Relaxed structures from a DFT study of Al on Mo's site at the 1/2⟨111⟩ 71° mixed dislocation in Mo (Im-3m)

They can include metastable forms and reference structures, such as a clean host or a free molecule. Learned potentials proposed many of the starting structures, and made any amorphous part.

The defect in the dipole's cell (AlMo608), relaxed in PBEsol with the first 414 atoms held:
609
Lattice="37.2058 0 -0.4518 1.2365 31.0146 0.4354 0 0 8.1315" pbc="T T T"
Mo 36.503 13.11 -0.17
Mo 25.064 1.937 -0.149
Mo 32.927 1.933 -0.083
Mo 28.993 4.07 -0.117
Mo 36.82 4.25 -0.085
Mo 21.181 4.267 -0.144
Mo 25.13 6.333 -0.12
Mo 32.86 6.316 -0.112
Mo 17.371 6.608 -0.111
Mo 28.992 8.49 -0.117
Mo 36.648 8.634 -0.127
Mo 21.357 8.67 -0.1
Mo 32.789 10.741 -0.128
Mo 25.204 10.775 -0.101
Mo 21.506 13.174 -0.055
Mo 13.905 9.036 0.001
Mo 17.725 11.089 -0.047
Mo 14.124 13.567 0.037
Mo 17.855 15.637 0.018
Mo 10.41 11.468 0.111
Mo 10.399 15.875 0.106
Mo 6.924 9.01 0.228
Mo 6.688 13.537 0.182
Mo 2.95 15.581 0.2
Mo 22.271 30.952 0.219
Mo 3.434 6.584 0.337
Mo 3.089 11.046 0.273
Mo 3.693 2.279 0.429
Mo 7.634 4.643 0.438
Mo 38.205 30.953 0.424
Mo 7.77 0.3 0.521
Mo 15.705 0.194 0.643
Mo 11.747 2.535 0.604
Mo 19.779 2.158 0.719
Mo 15.888 4.507 0.737
Mo 11.963 6.821 0.708
Mo 27.685 1.873 0.775
Mo 35.569 2.031 0.842
Mo 31.592 4.093 0.797
Mo 23.794 4.17 0.767
Mo 27.705 6.286 0.785
Mo 35.445 6.386 0.794
Mo 19.969 6.503 0.786
Mo 31.546 8.502 0.784
Mo 23.896 8.584 0.795
Mo 16.336 8.886 0.841
Mo 27.727 10.72 0.792
Mo 35.31 10.815 0.764
Mo 20.198 10.967 0.831
Mo 16.582 13.432 0.902
Mo 5.072 28.987 0.946
Mo 9.275 9.206 1.041
Mo 12.848 11.391 0.952
Mo 9.16 13.642 1.036
Mo 12.898 15.846 0.98
Mo 16.654 17.957 0.961
Mo 9.136 18.08 1.014
Mo 5.331 20.204 1.024
Mo 12.914 20.298 0.997
Mo 16.745 22.435 0.993
Mo 9.094 22.517 1.004
Mo 5.196 24.632 0.994
Mo 12.935 24.733 1.003
Mo 16.847 26.849 1.021
Mo 9.049 26.926 0.991
Mo 12.955 29.146 1.013
Mo 5.542 11.198 1.137
Mo 5.418 15.718 1.07
Mo 6.079 6.699 1.244
Mo 1.978 8.735 1.219
Mo 1.771 13.242 1.159
Mo 2.253 4.361 1.279
Mo 2.436 0.066 1.365
Mo 6.379 2.417 1.367
Mo 10.411 0.344 1.469
Mo 10.405 4.759 1.465
Mo 18.37 0.067 1.57
Mo 22.428 2.039 1.639
Mo 14.434 2.425 1.569
Mo 30.302 1.872 1.702
Mo 26.396 4.1 1.68
Mo 34.199 4.157 1.712
Mo 18.549 4.379 1.656
Mo 30.28 6.28 1.691
Mo 22.553 6.41 1.687
Mo 14.726 6.717 1.691
Mo 26.442 8.519 1.693
Mo 34.1 8.553 1.686
Mo 18.83 8.77 1.719
Mo 30.258 10.707 1.687
Mo 22.694 10.862 1.719
Mo 15.277 11.234 1.798
Mo 19.039 13.299 1.776
Mo 11.562 9.219 1.891
Mo 11.65 13.653 1.893
Mo 7.902 15.827 1.942
Mo 15.384 15.757 1.855
Mo 11.649 18.09 1.903
Mo 15.437 20.244 1.889
Mo 7.852 20.278 1.916
Mo 3.993 22.384 1.915
Mo 11.648 22.529 1.905
Mo 7.78 24.703 1.9
Mo 15.511 24.686 1.909
Mo 3.821 26.769 1.873
Mo 11.648 26.949 1.905
Mo 7.714 29.086 1.871
Mo 15.577 29.082 1.937
Mo 7.973 11.368 1.982
Mo 4.231 13.387 2.03
Mo 4.138 17.908 1.959
Mo 0.83 6.478 2.149
Mo 4.482 8.855 2.097
Mo 0.609 10.919 2.105
Mo 1.02 2.149 2.216
Mo 4.919 4.491 2.198
Mo 8.834 6.815 2.218
Mo 35.532 30.827 2.206
Mo 5.109 0.192 2.293
Mo 9.07 2.532 2.331
Mo 13.05 0.301 2.416
Mo 17.114 2.289 2.507
Mo 13.177 4.653 2.495
Mo 36.503 13.11 2.54
Mo 25.064 1.937 2.562
Mo 32.927 1.933 2.628
Mo 28.993 4.07 2.593
Mo 36.82 4.25 2.625
Mo 21.181 4.267 2.567
Mo 25.13 6.333 2.59
Mo 32.86 6.316 2.599
Mo 17.371 6.608 2.6
Mo 28.992 8.49 2.594
Mo 36.648 8.634 2.584
Mo 21.357 8.67 2.61
Mo 32.789 10.741 2.583
Mo 25.204 10.775 2.61
Mo 13.905 9.036 2.712
Mo 17.725 11.089 2.663
Mo 21.506 13.174 2.656
Mo 14.124 13.567 2.748
Mo 17.855 15.637 2.729
Mo 2.414 28.87 2.735
Mo 10.41 11.467 2.822
Mo 10.399 15.875 2.816
Mo 6.629 18.014 2.839
Mo 14.158 18.044 2.789
Mo 2.826 20.1 2.846
Mo 17.947 20.157 2.78
Mo 10.383 20.311 2.812
Mo 6.541 22.465 2.813
Mo 14.199 22.5 2.805
Mo 2.604 24.541 2.802
Mo 18.088 24.609 2.811
Mo 10.36 24.739 2.807
Mo 6.441 26.862 2.786
Mo 14.244 26.919 2.819
Mo 10.339 29.147 2.796
Mo 6.924 9.01 2.939
Mo 6.688 13.537 2.893
Mo 2.95 15.581 2.911
Mo 18.212 28.98 2.86
Mo 22.271 30.952 2.93
Mo 3.434 6.584 3.047
Mo 3.089 11.046 2.983
Mo 3.693 2.279 3.139
Mo 7.634 4.643 3.148
Mo 38.205 30.953 3.135
Mo 7.77 0.3 3.232
Mo 11.747 2.535 3.315
Mo 15.705 0.194 3.353
Mo 19.779 2.158 3.43
Mo 15.888 4.507 3.448
Mo 11.963 6.821 3.419
Mo 27.685 1.873 3.485
Mo 31.592 4.093 3.508
Mo 23.794 4.17 3.477
Mo 27.705 6.286 3.495
Mo 35.445 6.386 3.505
Mo 19.969 6.503 3.497
Mo 31.546 8.502 3.495
Mo 23.896 8.584 3.505
Mo 27.727 10.72 3.502
Mo 35.31 10.815 3.475
Mo 20.198 10.967 3.542
Mo 35.569 2.031 3.553
Mo 16.336 8.886 3.552
Mo 16.582 13.432 3.612
Mo 12.848 11.391 3.662
Mo 9.16 13.642 3.746
Mo 12.898 15.846 3.691
Mo 16.654 17.957 3.672
Mo 9.136 18.08 3.725
Mo 5.331 20.204 3.735
Mo 12.914 20.298 3.707
Mo 16.745 22.435 3.704
Mo 9.094 22.517 3.714
Mo 5.196 24.632 3.704
Mo 12.935 24.733 3.714
Mo 16.847 26.849 3.732
Mo 9.049 26.926 3.701
Mo 5.072 28.987 3.657
Mo 12.955 29.146 3.724
Mo 9.274 9.205 3.752
Mo 5.542 11.198 3.848
Mo 5.418 15.718 3.78
Mo 1.978 8.735 3.929
Mo 1.771 13.242 3.869
Mo 2.253 4.361 3.99
Mo 6.079 6.699 3.954
Mo 2.436 0.066 4.075
Mo 6.379 2.417 4.078
Mo 10.411 0.344 4.179
Mo 10.405 4.759 4.176
Mo 18.37 0.067 4.28
Mo 22.428 2.039 4.349
Mo 14.434 2.425 4.279
Mo 30.302 1.872 4.413
Mo 26.396 4.1 4.39
Mo 34.199 4.157 4.423
Mo 18.549 4.379 4.367
Mo 30.28 6.28 4.402
Mo 22.553 6.41 4.398
Mo 14.726 6.717 4.402
Mo 26.442 8.519 4.404
Mo 34.1 8.553 4.396
Mo 18.83 8.77 4.429
Mo 30.258 10.707 4.397
Mo 22.694 10.862 4.429
Mo 15.277 11.234 4.509
Mo 19.039 13.299 4.487
Mo 11.562 9.219 4.602
Mo 11.65 13.653 4.603
Mo 15.384 15.757 4.565
Mo 11.649 18.09 4.613
Mo 15.437 20.244 4.6
Mo 7.852 20.278 4.627
Mo 3.993 22.384 4.626
Mo 11.648 22.529 4.616
Mo 7.78 24.703 4.61
Mo 15.511 24.686 4.619
Mo 3.821 26.769 4.584
Mo 11.648 26.949 4.616
Mo 7.714 29.086 4.581
Mo 15.577 29.082 4.647
Mo 7.973 11.368 4.693
Mo 4.231 13.387 4.741
Mo 7.902 15.827 4.653
Mo 4.138 17.908 4.669
Mo 4.482 8.855 4.808
Mo 0.609 10.919 4.816
Mo 1.02 2.149 4.926
Mo 4.919 4.491 4.909
Mo 0.83 6.478 4.86
Mo 8.834 6.815 4.928
Mo 35.532 30.827 4.917
Mo 5.109 0.192 5.004
Mo 9.07 2.532 5.041
Mo 13.05 0.301 5.126
Mo 17.114 2.289 5.218
Mo 13.177 4.653 5.205
Mo 25.064 1.937 5.272
Mo 32.927 1.933 5.338
Mo 28.993 4.07 5.304
Mo 36.82 4.25 5.336
Mo 21.181 4.267 5.277
Mo 25.13 6.333 5.301
Mo 32.86 6.316 5.309
Mo 17.371 6.608 5.31
Mo 28.992 8.49 5.304
Mo 36.648 8.634 5.294
Mo 21.357 8.67 5.321
Mo 32.788 10.741 5.293
Mo 25.204 10.775 5.32
Mo 36.503 13.11 5.251
Mo 13.905 9.036 5.422
Mo 17.725 11.089 5.374
Mo 21.506 13.174 5.366
Mo 17.855 15.637 5.439
Mo 2.414 28.87 5.445
Mo 10.41 11.467 5.532
Mo 14.124 13.567 5.459
Mo 10.399 15.875 5.527
Mo 14.158 18.044 5.5
Mo 17.947 20.157 5.49
Mo 10.383 20.311 5.522
Mo 6.541 22.465 5.524
Mo 14.199 22.5 5.516
Mo 2.604 24.541 5.512
Mo 18.088 24.609 5.522
Mo 10.36 24.739 5.518
Mo 6.441 26.862 5.497
Mo 14.244 26.919 5.529
Mo 10.339 29.147 5.507
Mo 6.924 9.01 5.649
Mo 6.688 13.537 5.603
Mo 2.95 15.581 5.621
Mo 6.629 18.014 5.55
Mo 2.826 20.1 5.556
Mo 18.212 28.98 5.57
Mo 22.271 30.952 5.64
Mo 3.089 11.046 5.694
Mo 3.693 2.279 5.85
Mo 3.434 6.584 5.758
Mo 38.205 30.953 5.845
Mo 7.77 0.3 5.942
Mo 7.634 4.642 5.859
Mo 11.747 2.535 6.025
Mo 15.705 0.194 6.064
Mo 19.779 2.158 6.14
Mo 11.963 6.821 6.129
Mo 27.685 1.873 6.196
Mo 31.592 4.093 6.218
Mo 23.794 4.17 6.188
Mo 15.888 4.507 6.158
Mo 27.705 6.286 6.206
Mo 35.445 6.386 6.215
Mo 19.969 6.503 6.207
Mo 31.546 8.502 6.205
Mo 23.896 8.584 6.216
Mo 27.727 10.72 6.213
Mo 35.31 10.815 6.185
Mo 35.569 2.031 6.263
Mo 16.336 8.886 6.262
Mo 20.198 10.967 6.252
Mo 16.582 13.432 6.323
Mo 12.848 11.39 6.373
Mo 12.898 15.846 6.401
Mo 16.654 17.957 6.382
Mo 9.136 18.08 6.435
Mo 5.331 20.204 6.445
Mo 12.914 20.298 6.418
Mo 16.745 22.435 6.415
Mo 9.094 22.517 6.425
Mo 5.196 24.632 6.415
Mo 12.935 24.733 6.424
Mo 16.847 26.849 6.442
Mo 9.049 26.926 6.412
Mo 5.072 28.987 6.367
Mo 12.955 29.146 6.434
Mo 9.274 9.206 6.463
Mo 9.16 13.642 6.457
Mo 5.418 15.718 6.491
Mo 1.978 8.735 6.64
Mo 5.542 11.198 6.558
Mo 1.771 13.242 6.58
Mo 2.253 4.361 6.7
Mo 6.079 6.699 6.665
Mo 2.436 0.066 6.786
Mo 6.379 2.417 6.789
Mo 10.411 0.344 6.89
Mo 10.405 4.758 6.887
Mo 18.37 0.067 6.991
Mo 14.434 2.425 6.99
Mo 30.302 1.872 7.124
Mo 22.428 2.039 7.06
Mo 26.396 4.1 7.101
Mo 34.199 4.157 7.134
Mo 18.549 4.379 7.078
Mo 30.28 6.28 7.113
Mo 22.553 6.41 7.109
Mo 14.726 6.717 7.113
Mo 26.442 8.519 7.115
Mo 34.1 8.553 7.107
Mo 18.83 8.77 7.14
Mo 30.258 10.707 7.108
Mo 22.694 10.862 7.14
Mo 15.277 11.234 7.22
Mo 19.039 13.299 7.198
Mo 11.562 9.219 7.313
Mo 11.65 13.653 7.314
Mo 15.384 15.757 7.276
Mo 11.649 18.09 7.324
Mo 15.437 20.244 7.311
Mo 7.852 20.278 7.338
Mo 3.993 22.384 7.337
Mo 11.648 22.529 7.327
Mo 7.78 24.703 7.321
Mo 15.511 24.686 7.33
Mo 3.821 26.769 7.295
Mo 11.648 26.949 7.327
Mo 7.714 29.086 7.292
Mo 7.973 11.368 7.404
Mo 7.902 15.827 7.364
Mo 4.138 17.908 7.38
Mo 15.577 29.082 7.358
Mo 4.482 8.855 7.519
Mo 0.609 10.919 7.527
Mo 4.231 13.387 7.452
Mo 1.02 2.149 7.637
Mo 4.919 4.491 7.62
Mo 0.83 6.478 7.571
Mo 8.834 6.815 7.639
Mo 35.532 30.827 7.627
Mo 5.109 0.192 7.715
Mo 13.05 0.301 7.837
Mo 9.07 2.532 7.752
Mo 17.114 2.289 7.929
Mo 13.177 4.653 7.916
Mo 14.158 18.044 8.211
Mo 17.947 20.157 8.201
Mo 10.383 20.311 8.233
Mo 6.541 22.465 8.235
Mo 14.199 22.5 8.227
Mo 2.604 24.541 8.223
Mo 18.088 24.609 8.233
Mo 10.36 24.739 8.229
Mo 6.441 26.862 8.208
Mo 14.244 26.919 8.24
Mo 2.414 28.87 8.156
Mo 10.339 29.147 8.218
Mo 6.629 18.014 8.261
Mo 2.826 20.1 8.267
Mo 18.212 28.98 8.281
Mo 32.736 15.201 -0.156
Mo 28.992 12.93 -0.115
Mo 25.258 15.262 -0.068
Mo 21.601 17.719 0.009
Mo 25.353 19.775 -0.021
Mo 21.814 22.249 0.065
Mo 25.932 24.295 0.098
Mo 22.099 26.637 0.131
Mo 26.216 28.582 0.224
Mo 30.253 26.261 0.331
Mo 30.23 30.674 0.322
Mo 34.266 28.605 0.424
Mo 34.567 24.321 0.553
Mo 35.22 15.305 0.718
Mo 35.089 19.83 0.651
Mo 31.506 12.941 0.774
Mo 23.985 13.058 0.826
Mo 27.742 15.172 0.805
Mo 31.479 17.383 0.753
Mo 27.776 19.606 0.834
Mo 31.361 21.848 0.763
Mo 20.32 15.509 0.894
Mo 24.059 17.582 0.881
Mo 24.311 22.129 0.941
Mo 20.442 20.052 0.955
Mo 1.457 22.283 1.022
Mo 20.675 24.515 1
Mo 1.184 26.657 0.962
Mo 1.662 17.778 1.082
Mo 28.747 24.165 1.101
Mo 24.767 26.501 1.05
Mo 20.865 28.859 1.069
Mo 24.938 30.823 1.147
Mo 28.898 28.475 1.19
Mo 32.871 30.72 1.268
Mo 33.015 26.384 1.361
Mo 36.95 28.741 1.361
Mo 37.548 19.974 1.516
Mo 37.209 24.435 1.453
Mo 37.69 15.439 1.588
Mo 33.948 17.491 1.606
Mo 33.704 22.014 1.565
Mo 26.483 12.973 1.708
Mo 34.012 13.007 1.658
Mo 30.242 15.148 1.681
Mo 26.517 17.447 1.743
Mo 30.21 19.582 1.658
Mo 26.766 21.961 1.745
Mo 22.785 15.38 1.768
Mo 19.134 17.844 1.841
Mo 22.915 19.929 1.831
Mo 19.285 22.349 1.886
Mo 23.282 24.408 1.894
Mo 19.463 26.752 1.931
Mo 27.48 26.353 2.013
Mo 23.534 28.725 1.993
Mo 27.591 30.715 2.085
Mo 31.575 28.489 2.174
Mo 31.8 24.205 2.298
Mo 35.725 26.529 2.304
Mo 36.155 22.167 2.408
Mo 36.405 17.636 2.47
Mo 32.656 19.662 2.514
Mo 28.992 12.931 2.596
Mo 32.737 15.199 2.556
Mo 25.255 15.256 2.643
Mo 28.995 17.364 2.604
Mo 29.073 21.808 2.587
Mo 21.602 17.718 2.721
Mo 25.357 19.776 2.694
Mo 21.812 22.249 2.775
Mo 25.935 24.294 2.804
Mo 22.099 26.637 2.842
Mo 26.214 28.585 2.936
Mo 30.242 26.263 3.04
Mo 30.229 30.674 3.033
Mo 34.263 28.605 3.135
Mo 34.564 24.321 3.262
Mo 35.222 15.304 3.427
Mo 35.087 19.829 3.361
Mo 31.505 12.938 3.482
Mo 23.987 13.061 3.536
Mo 27.74 15.173 3.512
Mo 31.474 17.391 3.456
Mo 27.785 19.617 3.54
Mo 31.348 21.816 3.473
Mo 20.32 15.509 3.603
Mo 24.061 17.582 3.589
Mo 24.315 22.127 3.641
Mo 20.439 20.05 3.663
Mo 1.452 22.282 3.732
Mo 20.675 24.517 3.708
Mo 1.183 26.657 3.673
Mo 1.662 17.778 3.793
Mo 28.71 24.208 3.825
Mo 24.769 26.501 3.762
Mo 20.865 28.859 3.779
Mo 28.899 28.481 3.902
Mo 24.939 30.82 3.857
Mo 32.872 30.721 3.979
Mo 33.011 26.378 4.067
Mo 36.95 28.741 4.071
Mo 37.549 19.973 4.228
Mo 37.208 24.436 4.166
Mo 37.69 15.44 4.299
Mo 33.944 17.49 4.318
Mo 33.689 22.019 4.28
Mo 26.484 12.971 4.421
Mo 34.011 13.008 4.369
Mo 30.243 15.148 4.394
Mo 30.224 19.554 4.383
Mo 22.783 15.379 4.48
Mo 26.521 17.454 4.459
Mo 22.915 19.93 4.542
Mo 26.723 21.966 4.466
Mo 19.135 17.844 4.553
Mo 19.288 22.349 4.598
Mo 23.28 24.408 4.606
Mo 19.463 26.751 4.642
Mo 27.488 26.348 4.732
Mo 23.532 28.726 4.704
Mo 27.593 30.715 4.797
Mo 31.572 28.487 4.883
Mo 31.813 24.208 5.007
Mo 35.726 26.531 5.014
Mo 36.152 22.165 5.114
Mo 36.405 17.636 5.18
Mo 32.657 19.665 5.228
Mo 28.992 12.93 5.305
Mo 32.739 15.195 5.264
Mo 28.989 17.36 5.31
Mo 29.048 21.783 5.294
Mo 25.256 15.259 5.351
Mo 21.602 17.719 5.429
Mo 25.357 19.772 5.4
Mo 21.804 22.248 5.482
Mo 25.933 24.292 5.518
Mo 22.098 26.637 5.552
Mo 26.215 28.583 5.645
Mo 30.231 30.675 5.744
Mo 30.247 26.257 5.76
Mo 34.263 28.605 5.844
Mo 34.567 24.323 5.971
Mo 35.22 15.306 6.139
Mo 35.088 19.829 6.072
Mo 31.506 12.94 6.195
Mo 23.987 13.062 6.248
Mo 27.743 15.172 6.225
Mo 31.474 17.383 6.172
Mo 31.304 21.836 6.207
Mo 20.319 15.509 6.315
Mo 24.058 17.583 6.302
Mo 27.797 19.64 6.267
Mo 20.44 20.051 6.376
Mo 24.297 22.126 6.356
Mo 1.453 22.284 6.444
Mo 20.675 24.516 6.421
Mo 1.184 26.657 6.383
Mo 1.662 17.777 6.504
Mo 28.723 24.133 6.537
Mo 24.768 26.502 6.472
Mo 20.864 28.859 6.49
Mo 28.898 28.476 6.613
Mo 24.939 30.82 6.57
Mo 32.872 30.72 6.69
Mo 33.02 26.385 6.776
Mo 36.951 28.741 6.782
Mo 37.546 19.976 6.938
Mo 37.207 24.433 6.875
Mo 37.689 15.44 7.009
Mo 33.945 17.493 7.027
Mo 33.69 22.021 6.976
Mo 26.483 12.974 7.13
Mo 34.013 13.005 7.08
Mo 30.242 15.147 7.102
Mo 30.231 19.543 7.095
Mo 22.784 15.379 7.189
Mo 26.515 17.444 7.162
Mo 26.694 21.962 7.171
Mo 19.135 17.844 7.263
Mo 22.913 19.929 7.251
Mo 19.282 22.349 7.309
Mo 23.276 24.407 7.317
Mo 27.486 26.34 7.435
Mo 19.462 26.751 7.352
Mo 23.533 28.726 7.414
Mo 27.592 30.713 7.507
Mo 31.574 28.488 7.594
Mo 31.848 24.223 7.713
Mo 35.727 26.531 7.725
Mo 36.146 22.166 7.825
Mo 36.405 17.637 7.89
Mo 32.659 19.667 7.942
Mo 28.99 17.359 8.023
Al 29.045 21.768 7.996
